Relaxed crystal structures

HfGeSe (P4/nmm), relaxed in PBEsol:
{"group": "P4/nmm", "origin": 2, "cell": {"a": 3.673, "c": 8.143}, "sites": [["Hf", "2c", 0.25, 0.25, 0.2623], ["Ge", "2a", 0.75, 0.25, 0], ["Se", "2c", 0.25, 0.25, 0.6189]]}

HfBi2 (Pnnm), relaxed in r2SCAN:
{"group": "Pnnm", "cell": {"a": 10.252, "b": 15.628, "c": 4.028}, "sites": [["Hf", "4g", 0.0212, 0.2461, 0], ["Hf", "4g", 0.1614, 0.5055, 0], ["Bi", "4g", 0.1252, 0.0563, 0], ["Bi", "4g", 0.2659, 0.699, 0], ["Bi", "4g", 0.3447, 0.349, 0], ["Bi", "4g", 0.486, 0.8929, 0]]}

HfSb2 (Pnnm), relaxed in r2SCAN:
{"group": "Pnnm", "cell": {"a": 9.947, "b": 15.057, "c": 3.893}, "sites": [["Hf", "4g", 0.021, 0.2516, 0], ["Hf", "4g", 0.1672, 0.9934, 0], ["Sb", "4g", 0.1182, 0.4424, 0], ["Sb", "4g", 0.2687, 0.8025, 0], ["Sb", "4g", 0.3387, 0.1572, 0], ["Sb", "4g", 0.487, 0.6041, 0]]}

Sb (R-3m), no spin, relaxed in r2SCAN:
{"group": "R-3m", "cell": {"a": 4.344, "c": 11.605}, "sites": [["Sb", "6c", 0, 0, 0.2313]]}
